Relaxed structures from a DFT study of Si on Ga's site at the antiphase boundary on (110) in GaP (F-43m); after sliding sideways from the ideal structure

They can include metastable forms, forms that only their symmetry keeps from distorting, and reference structures, such as a clean host or a free molecule. Many lattices were held, and may come from another functional. Learned potentials proposed many of the starting structures, and made any amorphous part.

A periodic cell with the fault and a point defect at one site (107 Ga, 108 P and 1 Si atoms, charge +1), relaxed in r2SCAN:
216
Lattice="0 10.9329 0 -11.5961 0 0 0 0 34.8195" pbc="T T T"
Ga -9.665 2.949 0.941
Ga -1.935 2.949 0.941
P -7.737 4.315 0.945
P -3.864 4.315 0.945
P -0.002 4.313 0.941
P -7.729 9.77 0.938
P -3.871 9.77 0.938
Ga -5.8 2.951 0.952
Ga -9.663 8.41 0.954
Ga -5.8 8.398 0.953
Ga -1.938 8.41 0.953
P -0.002 9.772 0.965
Ga -7.726 0.205 2.848
Ga -3.875 0.205 2.848
Ga -0.002 0.233 2.863
P -9.659 1.573 2.89
P -5.8 1.577 2.899
P -1.941 1.573 2.89
Ga -7.744 5.672 2.87
Ga -3.857 5.672 2.87
Ga -0.002 5.681 2.856
P -5.8 7.027 2.907
P -9.675 7.058 2.916
P -1.925 7.058 2.916
Ga -9.682 2.951 4.809
Ga -5.8 2.952 4.831
Ga -1.917 2.952 4.809
P -7.742 4.301 4.795
P -3.857 4.301 4.795
P -0.001 4.322 4.783
Ga -5.8 8.406 4.833
P -7.723 9.784 4.777
P -3.877 9.784 4.777
Ga -9.644 8.425 4.86
Ga -1.956 8.424 4.86
P -0.002 9.831 4.853
Ga -7.717 0.052 6.798
Ga -3.881 0.051 6.799
Si -0.001 0.12 6.77
P -9.709 1.467 6.755
P -5.799 1.51 6.759
P -1.889 1.467 6.755
Ga -7.732 5.546 6.799
Ga -3.867 5.546 6.799
Ga -0.001 5.551 6.798
P -9.665 6.97 6.759
P -5.799 6.964 6.757
P -1.933 6.969 6.758
Ga -7.734 3.997 8.635
Ga -3.863 3.997 8.635
Ga -0.001 4.017 8.648
P -9.686 2.567 8.683
P -5.799 2.585 8.688
P -1.911 2.567 8.683
P -5.799 8.044 8.685
P -9.667 8.074 8.669
P -1.931 8.074 8.669
Ga -7.72 9.473 8.662
Ga -3.878 9.473 8.662
Ga -0.001 9.486 8.653
Ga -9.655 1.138 10.623
Ga -5.798 1.143 10.617
Ga -1.941 1.138 10.623
P -7.745 5.242 10.643
P -3.852 5.242 10.643
Ga -9.672 6.616 10.61
Ga -5.798 6.59 10.605
Ga -1.925 6.616 10.61
P 0 10.724 10.648
P 0 5.248 10.657
P -7.727 10.711 10.664
P -3.869 10.711 10.664
P -9.663 2.526 12.543
P -5.798 2.532 12.539
P -1.932 2.526 12.543
P -9.662 7.989 12.541
P -5.798 7.978 12.535
P -1.934 7.989 12.541
Ga -7.733 3.896 12.582
Ga -3.862 3.896 12.582
Ga 0.001 3.892 12.588
Ga 0 9.348 12.577
Ga -7.726 9.351 12.589
Ga -3.869 9.351 12.589
Ga -9.661 1.154 14.492
Ga -5.797 1.161 14.49
Ga -1.933 1.154 14.492
P -7.731 5.258 14.501
P -3.864 5.258 14.501
P 0.001 5.258 14.504
Ga -9.663 6.622 14.494
Ga -5.797 6.621 14.493
Ga -1.931 6.622 14.494
P -7.727 10.724 14.501
P -3.867 10.724 14.501
P 0.001 10.724 14.49
P -9.662 2.522 16.426
P -5.797 2.524 16.427
P -1.931 2.522 16.426
Ga -11.595 3.888 16.433
Ga -7.73 3.889 16.431
Ga -3.864 3.889 16.431
P -9.662 7.991 16.426
P -5.797 7.99 16.427
P -1.932 7.991 16.426
Ga -11.595 9.357 16.425
Ga -7.728 9.357 16.432
Ga -3.865 9.357 16.432
P -11.595 10.724 18.347
Ga -9.662 1.156 18.373
Ga -5.797 1.157 18.373
Ga -1.931 1.156 18.373
P -11.595 5.258 18.351
P -7.73 5.258 18.35
P -3.863 5.258 18.35
Ga -9.662 6.623 18.373
Ga -5.797 6.622 18.373
Ga -1.931 6.623 18.372
P -7.729 10.725 18.352
P -3.864 10.725 18.352
P -9.662 2.524 20.313
P -5.796 2.525 20.313
P -1.931 2.524 20.313
Ga -11.595 3.89 20.277
Ga -7.73 3.89 20.276
Ga -3.863 3.89 20.276
P -9.662 7.991 20.313
P -5.797 7.99 20.313
P -1.931 7.991 20.313
Ga -11.595 9.356 20.274
Ga -7.729 9.356 20.277
Ga -3.864 9.356 20.277
P -11.595 5.248 22.196
P -7.73 5.248 22.195
P -3.864 5.248 22.195
P -11.595 10.714 22.195
P -7.729 10.715 22.195
P -3.864 10.715 22.195
Ga -9.662 1.14 22.251
Ga -5.797 1.14 22.251
Ga -1.931 1.14 22.251
Ga -9.662 6.607 22.251
Ga -5.797 6.606 22.251
Ga -1.931 6.607 22.251
P -9.663 2.594 24.168
P -5.797 2.594 24.168
P -1.931 2.594 24.168
Ga -7.73 4.011 24.208
Ga -3.864 4.011 24.208
Ga 0.001 4.011 24.208
P -9.662 8.061 24.169
P -5.797 8.06 24.168
P -1.932 8.061 24.169
Ga -7.729 9.477 24.208
Ga -3.865 9.477 24.208
Ga 0.001 9.478 24.208
Ga -7.73 0.091 26.052
Ga -3.865 0.091 26.052
Ga 0 0.09 26.054
P -9.663 1.508 26.093
P -5.798 1.508 26.093
P -1.932 1.508 26.093
Ga -7.731 5.557 26.052
Ga -3.865 5.557 26.052
Ga 0 5.557 26.052
P -9.663 6.975 26.094
P -5.798 6.974 26.093
P -1.932 6.975 26.094
Ga -9.664 2.962 28.009
Ga -5.798 2.963 28.009
Ga -1.932 2.962 28.009
Ga -9.664 8.428 28.01
Ga -5.798 8.428 28.009
Ga -1.933 8.428 28.01
P -7.731 4.321 28.066
P -3.865 4.321 28.066
P 0 4.321 28.066
P -7.731 9.786 28.066
P -3.866 9.786 28.066
P 0 9.787 28.07
P -9.665 1.577 29.948
P -5.799 1.579 29.949
P -1.933 1.577 29.948
P -5.799 7.044 29.949
Ga -7.731 0.213 29.983
Ga -3.867 0.213 29.983
Ga -0.001 0.212 29.99
Ga -7.732 5.679 29.985
Ga -3.866 5.679 29.985
Ga -0.001 5.679 29.984
P -9.665 7.045 29.951
P -1.933 7.045 29.951
Ga -9.665 2.944 31.886
Ga -5.8 2.947 31.887
Ga -1.934 2.944 31.886
P -7.734 4.31 31.912
P -3.866 4.31 31.912
P -0.001 4.309 31.911
Ga -9.665 8.414 31.89
Ga -5.8 8.412 31.887
Ga -1.934 8.414 31.89
P -7.731 9.777 31.91
P -3.868 9.777 31.91
P -0.002 9.778 31.922
Ga -7.73 0.211 33.829
Ga -3.871 0.211 33.829
Ga -0.002 0.212 33.844
P -9.665 1.576 33.835
P -5.8 1.583 33.837
P -1.936 1.576 33.835
Ga -7.734 5.679 33.83
Ga -3.866 5.679 33.83
Ga -0.002 5.679 33.828
P -9.666 7.046 33.838
P -5.8 7.042 33.833
P -1.934 7.046 33.838

A periodic cell with the fault and a point defect at one site (107 Ga, 108 P and 1 Si atoms, charge +1), relaxed in r2SCAN:
216
Lattice="0 10.9329 0 -11.5961 0 0 0 0 34.8195" pbc="T T T"
Ga -5.793 2.937 0.945
Ga -1.94 2.937 0.945
P -7.726 4.305 0.935
P -3.867 4.306 0.937
P -0.007 4.305 0.935
P -3.867 9.757 0.949
Ga -9.665 2.966 0.957
Ga -9.665 8.414 0.953
Ga -5.811 8.402 0.969
Ga -1.922 8.402 0.969
P -11.589 9.789 0.957
P -7.741 9.79 0.957
Ga -11.575 5.664 2.846
Ga -7.754 5.664 2.847
Ga -7.712 0.21 2.887
Ga -3.867 0.192 2.861
Ga -0.021 0.21 2.887
P -5.79 1.575 2.9
P -1.943 1.576 2.9
Ga -3.866 5.661 2.858
P -9.665 7.046 2.904
P -5.809 7.016 2.916
P -1.924 7.016 2.916
P -9.665 1.618 2.976
Ga -5.792 2.925 4.844
Ga -1.941 2.925 4.844
Si -9.664 2.957 4.835
P -11.533 4.268 4.788
P -7.796 4.267 4.788
P -3.866 4.316 4.789
Ga -9.665 8.423 4.84
Ga -5.794 8.41 4.837
Ga -1.938 8.41 4.838
P -7.727 9.773 4.788
P -3.867 9.774 4.785
P -0.006 9.774 4.788
P -9.664 1.544 6.69
P -5.804 6.958 6.745
P -1.928 6.959 6.745
Ga -7.721 0.092 6.783
Ga -3.866 0.071 6.801
Ga -0.011 0.092 6.784
P -5.792 1.503 6.767
P -1.941 1.503 6.767
Ga -11.58 5.549 6.819
Ga -7.749 5.549 6.819
Ga -3.866 5.548 6.807
P -9.664 6.979 6.759
P -9.664 2.606 8.646
Ga -11.582 9.489 8.648
Ga -7.746 9.488 8.648
Ga -3.866 9.462 8.644
P -5.795 2.591 8.689
P -1.937 2.591 8.689
Ga -7.72 4.009 8.658
Ga -3.866 4.014 8.656
Ga -0.012 4.009 8.659
P -9.664 8.059 8.686
P -5.814 8.057 8.666
P -1.918 8.057 8.666
Ga -9.664 1.135 10.592
Ga -5.794 1.138 10.613
Ga -1.938 1.138 10.613
Ga -9.664 6.608 10.614
Ga -5.803 6.615 10.605
Ga -1.929 6.615 10.605
P -7.731 5.249 10.658
P 0 5.249 10.658
P -3.866 5.259 10.655
P -7.73 10.716 10.654
P -3.866 10.704 10.651
P -0.002 10.717 10.654
P -9.664 2.526 12.521
P -5.795 2.526 12.538
P -1.936 2.526 12.538
P -9.664 7.992 12.541
P -5.8 7.993 12.537
P -1.931 7.993 12.537
Ga -7.729 3.889 12.583
Ga -3.866 3.897 12.582
Ga -0.002 3.889 12.584
Ga -7.732 9.358 12.585
Ga -3.866 9.356 12.585
Ga 0.001 9.357 12.585
Ga -9.664 1.159 14.48
Ga -5.797 1.159 14.49
Ga -1.934 1.159 14.49
P -7.731 5.258 14.5
P -3.865 5.261 14.501
P 0 5.258 14.5
Ga -9.664 6.623 14.491
Ga -5.799 6.624 14.489
Ga -1.932 6.625 14.488
P -7.73 10.728 14.499
P -3.866 10.726 14.5
P 0 10.728 14.498
P -9.664 2.525 16.419
P -5.798 2.525 16.426
P -1.933 2.525 16.426
Ga -7.731 3.891 16.43
Ga -3.865 3.893 16.43
Ga 0 3.891 16.43
P -9.664 7.992 16.426
P -5.799 7.992 16.425
P -1.932 7.992 16.424
Ga -7.731 9.359 16.429
Ga -3.866 9.358 16.429
Ga 0 9.359 16.429
P -7.731 10.727 18.35
P 0 10.727 18.35
Ga -9.664 1.158 18.367
Ga -5.798 1.158 18.371
Ga -1.933 1.158 18.371
P -7.731 5.26 18.35
P -3.866 5.261 18.35
P 0 5.26 18.35
Ga -9.664 6.625 18.371
Ga -5.799 6.625 18.37
Ga -1.932 6.625 18.37
P -3.866 10.726 18.35
P -9.664 2.525 20.311
P -5.798 2.526 20.313
P -1.933 2.526 20.313
Ga -7.731 3.891 20.274
Ga -3.866 3.891 20.275
Ga 0 3.891 20.274
P -9.664 7.992 20.313
P -5.799 7.992 20.313
P -1.933 7.992 20.313
Ga -7.731 9.358 20.275
Ga -3.866 9.357 20.275
Ga 0 9.358 20.275
Ga -9.664 1.141 22.25
Ga -5.798 1.141 22.25
Ga -1.933 1.141 22.25
P -7.731 5.249 22.196
P -3.866 5.249 22.196
P 0 5.249 22.196
Ga -9.664 6.607 22.25
Ga -5.799 6.607 22.25
Ga -1.933 6.607 22.25
P -7.731 10.716 22.196
P -3.866 10.715 22.196
P 0 10.716 22.196
P -9.664 2.594 24.171
P -5.799 2.594 24.169
P -1.934 2.594 24.169
Ga -7.732 4.011 24.207
Ga -3.866 4.012 24.207
Ga -0.001 4.011 24.207
P -9.664 8.061 24.169
P -5.799 8.061 24.169
P -1.933 8.061 24.169
Ga -7.732 9.478 24.207
Ga -3.866 9.477 24.207
Ga -0.001 9.478 24.207
Ga -7.731 0.09 26.053
Ga -3.866 0.09 26.052
Ga -0.001 0.09 26.052
P -9.664 1.507 26.096
P -5.799 1.508 26.094
P -1.934 1.508 26.094
Ga -7.732 5.557 26.052
Ga -3.866 5.558 26.052
Ga 0 5.557 26.052
P -9.664 6.975 26.094
P -5.799 6.975 26.095
P -1.933 6.975 26.095
Ga -9.664 2.96 28.013
Ga -5.799 2.961 28.008
Ga -1.934 2.961 28.008
Ga -9.664 8.428 28.009
Ga -5.8 8.428 28.01
Ga -1.933 8.428 28.01
P -7.732 4.319 28.067
P -3.866 4.321 28.067
P -0.001 4.319 28.067
P -7.732 9.788 28.069
P -3.866 9.786 28.067
P -0.001 9.788 28.069
Ga -7.732 0.213 29.987
Ga -3.866 0.211 29.985
Ga -0.001 0.213 29.987
P -9.664 1.579 29.961
P -5.798 1.578 29.95
P -1.935 1.578 29.95
Ga -7.732 5.676 29.984
Ga -3.866 5.679 29.984
Ga -0.001 5.677 29.984
P -9.664 7.043 29.95
P -5.8 7.043 29.952
P -1.932 7.043 29.952
Ga -9.665 2.945 31.902
Ga -5.796 2.944 31.889
Ga -1.937 2.945 31.889
P -7.731 4.308 31.914
P -3.867 4.314 31.915
P -0.002 4.308 31.914
Ga -9.665 8.412 31.886
Ga -5.8 8.411 31.889
Ga -1.932 8.411 31.889
P -7.733 9.777 31.915
P -3.866 9.773 31.912
P 0 9.777 31.915
Ga -7.729 0.209 33.834
Ga -3.866 0.197 33.835
Ga -0.004 0.209 33.834
P -5.796 1.571 33.835
P -1.937 1.571 33.835
Ga -7.732 5.682 33.825
Ga -3.867 5.684 33.833
Ga -0.001 5.682 33.825
P -9.665 7.048 33.838
P -5.803 7.05 33.843
P -1.93 7.05 33.843
P -9.665 1.573 33.861

A periodic cell with the fault and a point defect at one site (107 Ga, 108 P and 1 Si atoms, charge +1), relaxed in r2SCAN:
216
Lattice="0 10.9329 0 -11.5961 0 0 0 0 34.8195" pbc="T T T"
Ga -9.683 2.93 0.937
Ga -1.913 2.931 0.936
P 0 4.31 0.94
P -7.722 9.77 0.934
P -3.875 9.77 0.933
Ga -5.798 2.931 0.951
P -7.741 4.285 0.951
P -3.855 4.286 0.952
Ga -9.647 8.41 0.98
Ga -5.798 8.387 0.956
Ga -1.95 8.41 0.98
P -0.001 9.824 1.009
Ga -7.722 0.173 2.863
Ga -3.874 0.173 2.862
Si -0.001 0.205 2.869
P -9.726 1.522 2.903
P -1.871 1.524 2.903
P -5.798 1.572 2.903
Ga -7.73 5.658 2.865
Ga -3.867 5.658 2.865
Ga 0 5.67 2.865
P -9.662 7.033 2.906
P -5.799 7.027 2.906
P -1.935 7.033 2.907
P 0 9.832 4.724
Ga -5.798 2.946 4.848
P -7.742 4.291 4.776
P -3.854 4.292 4.776
P 0 4.321 4.789
Ga -9.646 8.429 4.823
Ga -5.798 8.405 4.845
Ga -1.951 8.428 4.823
P -7.722 9.783 4.795
P -3.875 9.784 4.794
Ga -9.686 2.945 4.863
Ga -1.91 2.946 4.864
P -9.674 6.986 6.745
P -1.923 6.986 6.745
Ga -7.724 0.085 6.814
Ga -3.873 0.085 6.814
Ga 0 0.101 6.794
P -9.659 1.502 6.768
P -5.798 1.508 6.764
P -1.937 1.502 6.768
Ga -7.745 5.548 6.79
Ga -3.852 5.548 6.79
Ga 0 5.559 6.808
P -5.799 6.955 6.751
Ga -7.736 4.017 8.649
Ga -3.861 4.017 8.649
Ga 0 9.462 8.631
P -9.665 2.595 8.688
P -5.798 2.603 8.683
P -1.931 2.595 8.688
Ga 0 4.014 8.654
P -5.798 8.046 8.677
P -9.662 8.057 8.678
P -1.935 8.057 8.678
Ga -7.727 9.47 8.653
Ga -3.87 9.47 8.653
Ga -9.662 1.138 10.61
Ga -5.798 1.146 10.609
Ga -1.934 1.138 10.61
Ga -9.664 6.606 10.61
Ga -5.798 6.605 10.611
Ga -1.932 6.606 10.61
P 0 10.713 10.636
P -7.732 5.249 10.657
P -3.864 5.249 10.657
P 0 5.249 10.659
P -7.728 10.714 10.655
P -3.868 10.714 10.655
P -9.664 2.523 12.538
P -5.798 2.526 12.54
P -1.932 2.523 12.538
P -9.663 7.994 12.536
P -5.798 7.992 12.538
P -1.933 7.994 12.536
Ga -7.731 3.89 12.583
Ga -3.865 3.89 12.583
Ga 0 3.889 12.585
Ga -7.729 9.358 12.584
Ga -3.867 9.358 12.583
Ga 0 9.358 12.571
Ga -9.664 1.157 14.489
Ga -5.798 1.159 14.489
Ga -1.932 1.157 14.489
P -7.731 5.26 14.499
P -3.865 5.26 14.499
P 0 5.26 14.5
Ga -9.664 6.626 14.487
Ga -5.798 6.624 14.488
Ga -1.932 6.626 14.487
P -7.731 10.727 14.501
P -3.866 10.727 14.501
P 0 10.725 14.493
P -9.664 2.525 16.425
P -5.798 2.526 16.426
P -1.932 2.525 16.425
Ga -7.731 3.893 16.428
Ga -3.865 3.893 16.428
Ga 0 3.893 16.428
P -9.663 7.992 16.425
P -5.798 7.991 16.425
P -1.933 7.992 16.424
Ga -7.73 9.358 16.429
Ga -3.866 9.358 16.429
Ga 0 9.358 16.424
P 0 10.726 18.348
Ga -9.664 1.158 18.369
Ga -5.798 1.159 18.369
Ga -1.932 1.158 18.369
P -7.731 5.261 18.35
P -3.865 5.261 18.35
P 0 5.261 18.35
Ga -9.664 6.625 18.369
Ga -5.798 6.625 18.369
Ga -1.932 6.625 18.369
P -7.731 10.727 18.35
P -3.865 10.727 18.35
P -9.664 2.526 20.313
P -5.798 2.526 20.313
P -1.932 2.526 20.313
Ga -7.731 3.891 20.273
Ga -3.865 3.891 20.273
Ga 0 3.892 20.273
P -9.663 7.993 20.313
P -5.798 7.992 20.313
P -1.933 7.993 20.313
Ga -7.731 9.358 20.273
Ga -3.866 9.358 20.273
Ga 0 9.358 20.273
Ga -9.664 1.141 22.248
Ga -5.798 1.142 22.248
Ga -1.933 1.141 22.248
P -7.731 5.25 22.195
P -3.865 5.25 22.195
P 0 5.25 22.195
Ga -9.664 6.608 22.248
Ga -5.798 6.608 22.248
Ga -1.933 6.608 22.248
P -7.731 10.716 22.195
P -3.865 10.716 22.195
P 0 10.716 22.197
P -9.664 2.595 24.169
P -5.798 2.596 24.169
P -1.932 2.595 24.169
Ga -7.731 4.012 24.206
Ga -3.865 4.012 24.206
Ga 0 4.012 24.205
P -9.663 8.062 24.17
P -5.798 8.061 24.169
P -1.933 8.062 24.17
Ga -7.73 9.478 24.205
Ga -3.866 9.478 24.205
Ga 0 9.478 24.209
Ga -7.73 0.092 26.049
Ga -3.866 0.092 26.049
Ga 0 0.091 26.056
P -9.663 1.508 26.094
P -5.798 1.51 26.093
P -1.933 1.508 26.094
Ga -7.731 5.558 26.051
Ga -3.865 5.558 26.051
Ga 0 5.558 26.05
P -9.664 6.976 26.095
P -5.798 6.975 26.094
P -1.932 6.976 26.095
Ga -9.664 2.961 28.006
Ga -5.798 2.963 28.007
Ga -1.932 2.961 28.006
Ga -9.663 8.43 28.009
Ga -5.798 8.428 28.007
Ga -1.933 8.43 28.009
P -7.732 4.32 28.068
P -3.864 4.32 28.067
P 0 4.32 28.066
P -7.73 9.788 28.066
P -3.866 9.788 28.066
P 0 9.788 28.077
P -9.663 1.576 29.95
P -1.933 1.576 29.95
P -5.798 7.042 29.948
Ga -7.728 0.212 29.983
Ga -3.868 0.212 29.983
Ga 0 0.212 29.997
P -5.798 1.583 29.952
Ga -7.732 5.68 29.983
Ga -3.864 5.68 29.983
Ga 0 5.68 29.981
P -9.664 7.046 29.952
P -1.931 7.046 29.952
Ga -9.663 2.95 31.88
Ga -1.932 2.95 31.879
Ga -5.797 2.952 31.889
P -7.734 4.316 31.916
P -3.861 4.316 31.916
P 0.001 4.314 31.912
Ga -9.661 8.41 31.891
Ga -5.798 8.398 31.891
Ga -1.935 8.41 31.891
P -7.727 9.77 31.909
P -3.869 9.77 31.909
P 0 9.773 31.936
Ga -7.724 0.205 33.822
Ga -3.872 0.205 33.822
Ga 0 0.234 33.835
P -9.657 1.575 33.827
P -5.798 1.577 33.831
P -1.939 1.575 33.826
Ga -7.743 5.671 33.845
Ga -3.854 5.67 33.845
Ga 0 5.68 33.83
P -5.798 7.026 33.843
P -9.673 7.059 33.852
P -1.923 7.058 33.851

A periodic cell with the fault and a point defect at one site (107 Ga, 108 P and 1 Si atoms, charge +1), relaxed in r2SCAN:
216
Lattice="0 10.9329 0 -11.5961 0 0 0 0 34.8195" pbc="T T T"
P -11.535 4.254 0.941
P -7.795 4.253 0.941
P -3.867 4.303 0.943
P -7.729 9.762 0.941
P -3.867 9.759 0.942
P -0.004 9.762 0.942
Si -9.665 2.937 0.954
Ga -5.791 2.905 0.96
Ga -1.942 2.905 0.96
Ga -9.665 8.402 0.96
Ga -5.797 8.39 0.959
Ga -1.936 8.39 0.959
Ga -7.715 0.21 2.843
Ga -0.017 0.211 2.843
P -9.664 1.622 2.829
Ga -3.866 0.189 2.866
P -5.791 1.572 2.911
P -1.942 1.572 2.911
Ga -11.575 5.662 2.885
Ga -7.753 5.662 2.884
Ga -3.866 5.663 2.872
P -9.664 7.045 2.907
P -5.809 7.019 2.895
P -1.923 7.019 2.895
Ga -9.664 2.979 4.844
P -7.726 4.314 4.796
P -3.866 4.317 4.793
P -0.006 4.314 4.796
Ga -9.664 8.431 4.849
Ga -5.81 8.423 4.833
Ga -1.921 8.422 4.833
P -11.586 9.803 4.774
P -7.742 9.803 4.774
P -3.866 9.77 4.781
Ga -5.792 2.953 4.856
Ga -1.939 2.953 4.856
P -9.664 1.5 6.742
Ga -7.729 0.087 6.804
Ga -3.866 0.079 6.802
Ga -0.003 0.087 6.805
P -5.796 1.502 6.762
P -1.935 1.503 6.762
Ga -7.731 5.561 6.812
Ga -3.866 5.564 6.805
Ga -0.001 5.562 6.812
P -9.664 6.979 6.759
P -5.802 6.981 6.754
P -1.929 6.981 6.754
P -9.664 2.595 8.667
P -5.796 2.595 8.683
P -1.935 2.595 8.683
Ga -7.729 4.01 8.65
Ga -3.866 4.017 8.65
Ga -0.002 4.01 8.65
P -9.664 8.061 8.686
P -5.8 8.061 8.683
P -1.932 8.061 8.683
Ga -7.732 9.477 8.652
Ga -3.866 9.476 8.652
Ga 0 9.477 8.651
Ga -9.663 1.143 10.601
Ga -5.797 1.143 10.61
Ga -1.934 1.143 10.61
Ga -9.663 6.607 10.61
Ga -5.799 6.608 10.609
Ga -1.932 6.608 10.609
P -7.731 5.248 10.656
P 0 5.248 10.656
P -3.865 5.251 10.658
P -7.731 10.719 10.655
P -3.865 10.716 10.657
P 0 10.719 10.655
P -9.663 2.526 12.534
P -5.798 2.527 12.54
P -1.933 2.527 12.54
P -9.663 7.994 12.539
P -5.799 7.994 12.538
P -1.932 7.994 12.538
Ga -7.73 3.891 12.583
Ga -3.865 3.892 12.584
Ga 0 3.891 12.583
Ga -7.731 9.36 12.581
Ga -3.865 9.358 12.582
Ga 0.001 9.36 12.581
Ga -9.663 1.159 14.485
Ga -5.798 1.159 14.488
Ga -1.933 1.159 14.488
P -7.731 5.261 14.501
P -3.865 5.262 14.501
P 0.001 5.261 14.501
Ga -9.663 6.626 14.487
Ga -5.798 6.626 14.487
Ga -1.932 6.626 14.487
P -7.731 10.728 14.501
P -3.865 10.727 14.501
P 0 10.728 14.501
P -9.663 2.526 16.425
P -5.798 2.526 16.427
P -1.933 2.526 16.426
Ga -7.731 3.893 16.428
Ga -3.865 3.894 16.428
Ga 0 3.893 16.428
P -9.663 7.993 16.426
P -5.798 7.993 16.426
P -1.932 7.993 16.426
Ga -7.731 9.36 16.428
Ga -3.865 9.359 16.428
Ga 0 9.36 16.428
Ga -9.663 1.159 18.368
Ga -5.798 1.159 18.368
Ga -1.933 1.159 18.368
P -7.731 5.261 18.351
P -3.865 5.261 18.351
P 0 5.261 18.351
Ga -9.663 6.626 18.368
Ga -5.798 6.626 18.368
Ga -1.932 6.626 18.368
P -7.731 10.728 18.351
P -3.865 10.727 18.351
P 0 10.728 18.351
P -9.663 2.526 20.315
P -5.798 2.527 20.314
P -1.933 2.527 20.314
Ga -7.731 3.892 20.273
Ga -3.865 3.892 20.273
Ga 0 3.892 20.273
P -9.663 7.993 20.314
P -5.798 7.993 20.314
P -1.932 7.993 20.314
Ga -7.731 9.359 20.273
Ga -3.865 9.358 20.273
Ga 0 9.359 20.273
Ga -9.664 1.142 22.25
Ga -5.798 1.142 22.247
Ga -1.933 1.142 22.247
P -7.731 5.25 22.196
P 0 5.25 22.196
P -3.866 5.251 22.196
Ga -9.664 6.609 22.247
Ga -5.799 6.609 22.248
Ga -1.932 6.609 22.248
P -7.731 10.717 22.197
P -3.866 10.716 22.196
P 0 10.717 22.197
P -9.664 2.595 24.175
P -5.798 2.596 24.169
P -1.934 2.595 24.169
Ga -7.731 4.011 24.204
Ga -3.866 4.013 24.204
Ga -0.001 4.011 24.205
P -9.664 8.062 24.169
P -5.799 8.062 24.17
P -1.933 8.062 24.17
Ga -7.731 9.479 24.205
Ga -3.866 9.478 24.205
Ga 0 9.479 24.205
Ga -3.866 0.092 26.049
Ga -7.732 5.557 26.048
Ga -3.866 5.559 26.049
Ga 0 5.557 26.049
Ga -7.731 0.092 26.051
Ga -0.001 0.092 26.051
P -9.664 1.508 26.102
P -5.798 1.51 26.094
P -1.934 1.51 26.094
P -9.664 6.975 26.094
P -5.799 6.975 26.095
P -1.933 6.975 26.095
Ga -9.664 2.962 28.018
Ga -5.796 2.962 28.006
Ga -1.937 2.962 28.006
Ga -9.664 8.429 28.004
Ga -5.8 8.429 28.007
Ga -1.932 8.429 28.007
P -7.731 4.319 28.067
P -3.866 4.326 28.069
P -0.001 4.319 28.067
P -7.733 9.788 28.069
P -3.866 9.785 28.065
P 0 9.788 28.069
P -5.795 1.572 29.947
P -1.938 1.572 29.947
P -9.664 7.048 29.95
Ga -7.729 0.211 29.985
Ga -3.866 0.198 29.987
Ga -0.004 0.211 29.986
P -9.664 1.574 29.972
Ga -7.732 5.682 29.976
Ga -3.866 5.685 29.985
Ga -0.001 5.683 29.976
P -5.803 7.05 29.955
P -1.93 7.05 29.955
Ga -5.792 2.938 31.88
Ga -1.94 2.938 31.88
Ga -9.665 2.967 31.89
P -7.725 4.305 31.904
P -3.867 4.307 31.907
P -0.008 4.306 31.903
Ga -9.665 8.414 31.886
Ga -5.811 8.403 31.904
Ga -1.922 8.403 31.904
P -11.588 9.789 31.925
P -7.741 9.789 31.925
P -3.867 9.757 31.918
Ga -3.866 0.188 33.834
P -5.79 1.573 33.83
P -1.943 1.573 33.83
Ga -11.576 5.663 33.817
Ga -7.753 5.663 33.818
Ga -3.866 5.662 33.83
P -9.665 7.046 33.835
P -5.809 7.018 33.848
P -1.924 7.018 33.848
Ga -7.714 0.209 33.857
Ga -0.02 0.209 33.857
P -9.665 1.621 33.903
